Relaxed structures: Ag2SiSe3

In Ag2SiSe3, every Ag atom was replaced by Na or Au. Each began in the structure of Ag2SiSe3, and the atoms and the lattice relaxed within its symmetry.

Ag2SiSe3 (Cmc21), relaxed in r2SCAN (VASP):
{"group": "Cmc2_1", "cell": {"a": 12.153, "b": 7.321, "c": 6.663}, "sites": [["Ag", "8b", 0.1492, 0.1424, 0.5013], ["Se", "4a", 0, 0.3635, 0.6742], ["Se", "8b", 0.1568, 0.2001, 0.1127], ["Si", "4a", 0, 0.3427, 0.0352]]}

Ag2SiSe3 (Cmc21), relaxed in PBEsol (VASP):
{"group": "Cmc2_1", "cell": {"a": 12.036, "b": 7.183, "c": 6.648}, "sites": [["Ag", "8b", 0.1507, 0.1526, 0.4993], ["Se", "4a", 0, 0.3604, 0.674], ["Se", "8b", 0.1591, 0.1913, 0.1141], ["Si", "4a", 0, 0.3384, 0.0366]]}

Ag2SiSe3 (Cmc21), relaxed in SCAN (VASP):
{"group": "Cmc2_1", "cell": {"a": 11.993, "b": 7.329, "c": 6.639}, "sites": [["Ag", "8b", 0.1419, 0.1334, 0.498], ["Se", "4a", 0, 0.3637, 0.6759], ["Se", "8b", 0.1597, 0.2034, 0.1142], ["Si", "4a", 0, 0.3433, 0.0371]]}

Na2SiSe3 (Cmc21), relaxed in PBEsol (VASP):
{"group": "Cmc2_1", "cell": {"a": 13.528, "b": 8.121, "c": 6.013}, "sites": [["Na", "8b", 0.1627, 0.152, 0.5714], ["Se", "4a", 0, 0.386, 0.6233], ["Se", "8b", 0.1403, 0.2055, 0.0815], ["Si", "4a", 0, 0.3407, 0.0084]]}

Au2SiSe3 (Cmc21), relaxed in SCAN (VASP):
{"group": "Cmc2_1", "cell": {"a": 12.711, "b": 8.227, "c": 6.059}, "sites": [["Au", "8b", 0.1268, 0.0037, 0.4171], ["Se", "4a", 0, 0.3783, 0.6998], ["Se", "8b", 0.1539, 0.2258, 0.1615], ["Si", "4a", 0, 0.3594, 0.0805]]}

Au2SiSe3 (Cmc21), held on the lattice of Ag2SiSe3, relaxed in r2SCAN (VASP):
{"group": "Cmc2_1", "cell": {"a": 12.155, "b": 7.32, "c": 6.663}, "sites": [["Au", "8b", 0.136, 0.0206, 0.4237], ["Se", "4a", 0, 0.3483, 0.7166], ["Se", "8b", 0.1627, 0.2352, 0.1519], ["Si", "4a", 0, 0.3705, 0.0694]]}

Au2SiSe3 (Cmc21), held on the lattice of Ag2SiSe3, relaxed in PBEsol (VASP):
{"group": "Cmc2_1", "cell": {"a": 12.035, "b": 7.183, "c": 6.648}, "sites": [["Au", "8b", 0.1338, 0.027, 0.4307], ["Se", "4a", 0, 0.3366, 0.7088], ["Se", "8b", 0.1651, 0.2375, 0.1523], ["Si", "4a", 0, 0.3729, 0.0627]]}

Au2SiSe3 (Cmc21), held on the lattice of Ag2SiSe3, relaxed in SCAN (VASP):
{"group": "Cmc2_1", "cell": {"a": 11.998, "b": 7.32, "c": 6.645}, "sites": [["Au", "8b", 0.1367, 0.0187, 0.4215], ["Se", "4a", 0, 0.3503, 0.7184], ["Se", "8b", 0.1642, 0.2302, 0.1522], ["Si", "4a", 0, 0.3688, 0.0717]]}

Au2SiSe3 (Cmc21), held on the lattice of Ag2SiSe3, relaxed in HSE06 (VASP):
{"group": "Cmc2_1", "cell": {"a": 12.327, "b": 7.32, "c": 6.655}, "sites": [["Au", "8b", 0.1371, 0.0192, 0.4216], ["Se", "4a", 0, 0.351, 0.7201], ["Se", "8b", 0.1607, 0.2357, 0.151], ["Si", "4a", 0, 0.3687, 0.0722]]}
